Relaxed crystal structures

MgHg3S4 (P-43m), relaxed in HSE06:
{"group": "P-43m", "cell": {"a": 5.855}, "sites": [["Mg", "1a", 0, 0, 0], ["Hg", "3c", 0, 0.5, 0.5], ["S", "4e", 0.2429, 0.2429, 0.2429]]}

MgHg3S4 (I-42m), relaxed in HSE06:
{"group": "I-42m", "cell": {"a": 5.855, "c": 11.703}, "sites": [["Mg", "2a", 0, 0, 0], ["Hg", "2b", 0, 0, 0.5], ["Hg", "4d", 0, 0.5, 0.25], ["S", "8i", 0.2424, 0.2424, 0.1214]]}

MgZn3O4 (Pmc21), relaxed in HSE06:
{"group": "Pmc2_1", "cell": {"a": 3.26, "b": 11.255, "c": 5.193}, "sites": [["Mg", "2a", 0, 0.0848, 0], ["Zn", "2b", 0.5, 0.166, 0.5005], ["Zn", "2b", 0.5, 0.333, -0.0031], ["Zn", "2a", 0, 0.4164, 0.4975], ["O", "2a", 0, 0.0817, 0.3811], ["O", "2b", 0.5, 0.1656, 0.8835], ["O", "2b", 0.5, 0.3329, 0.3803], ["O", "2a", 0, 0.4166, 0.8801]]}
